Relaxed crystal structures

HoTaO4 (C2/c), relaxed in HSE06:
{"group": "C2/c", "cell": {"a": 6.946, "b": 10.905, "c": 5.04, "beta": 130.59}, "sites": [["Ho", "4e", 0, 0.1319, 0.25], ["Ta", "4e", 0, 0.6011, 0.25], ["O", "8f", 0.1577, 0.2903, 0.6601], ["O", "8f", 0.2428, 0.4687, 0.2146]]}

Ho2O3 (C2/m), relaxed in HSE06:
{"group": "C2/m", "cell": {"a": 13.865, "b": 3.456, "c": 8.54, "beta": 100.25}, "sites": [["Ho", "4i", 0.1353, 0.5, 0.4873], ["Ho", "4i", 0.1911, 0.5, 0.1372], ["Ho", "4i", 0.4675, 0.5, 0.1863], ["O", "4i", 0.1276, 0, 0.2818], ["O", "4i", 0.3253, 0.5, 0.0304], ["O", "4i", 0.2931, 0.5, 0.3772], ["O", "4i", 0.4707, 0, 0.3431], ["O", "2b", 0, 0.5, 0]]}

Ba3Ho2O6 (R-3c), relaxed in HSE06:
{"group": "R-3c", "cell": {"a": 10.569, "c": 12.075}, "sites": [["Ba", "18e", 0.3537, 0, 0.25], ["Ho", "6a", 0, 0, 0.25], ["Ho", "6b", 0, 0, 0], ["O", "36f", 0.1703, 0.021, 0.1215]]}

Sr3Ho2O6 (R-3c), relaxed in HSE06:
{"group": "R-3c", "cell": {"a": 10.072, "c": 11.886}, "sites": [["Sr", "18e", 0.3549, 0, 0.25], ["Ho", "6a", 0, 0, 0.25], ["Ho", "6b", 0, 0, 0], ["O", "36f", 0.1778, 0.0202, 0.1205]]}

Ba3Ho4O9 (R32), relaxed in HSE06:
{"group": "R32", "cell": {"a": 6.06, "c": 25.284}, "sites": [["Ba", "3a", 0, 0, 0], ["Ba", "6c", 0, 0, 0.4168], ["Ho", "6c", 0, 0, 0.1566], ["Ho", "6c", 0, 0, 0.2817], ["O", "9d", 0.5635, 0, 0], ["O", "18f", 0.0143, 0.4461, 0.444]]}

Ba3Ho2O6 (Cmcm), relaxed in HSE06:
{"group": "Cmcm", "cell": {"a": 21.376, "b": 6.176, "c": 6.153}, "sites": [["Ba", "4c", 0, 0.2476, 0.25], ["Ba", "8g", 0.1831, 0.2371, 0.25], ["Ho", "8g", 0.1022, 0.7523, 0.25], ["O", "8e", 0.0797, 0, 0], ["O", "8e", 0.4126, 0, 0], ["O", "8g", 0.1996, 0.7931, 0.25]]}

Ba3Ho2O6 (Cmcm), relaxed in HSE06:
{"group": "Cmcm", "cell": {"a": 3.467, "b": 12.242, "c": 18.287}, "sites": [["Ba", "4c", 0, 0.8423, 0.25], ["Ba", "8f", 0, 0.3647, 0.0471], ["Ho", "8f", 0, 0.099, 0.1456], ["O", "4a", 0, 0, 0], ["O", "4c", 0, 0.1807, 0.25], ["O", "8f", 0, 0.7025, 0.1008], ["O", "8f", 0, 0.4776, 0.162]]}
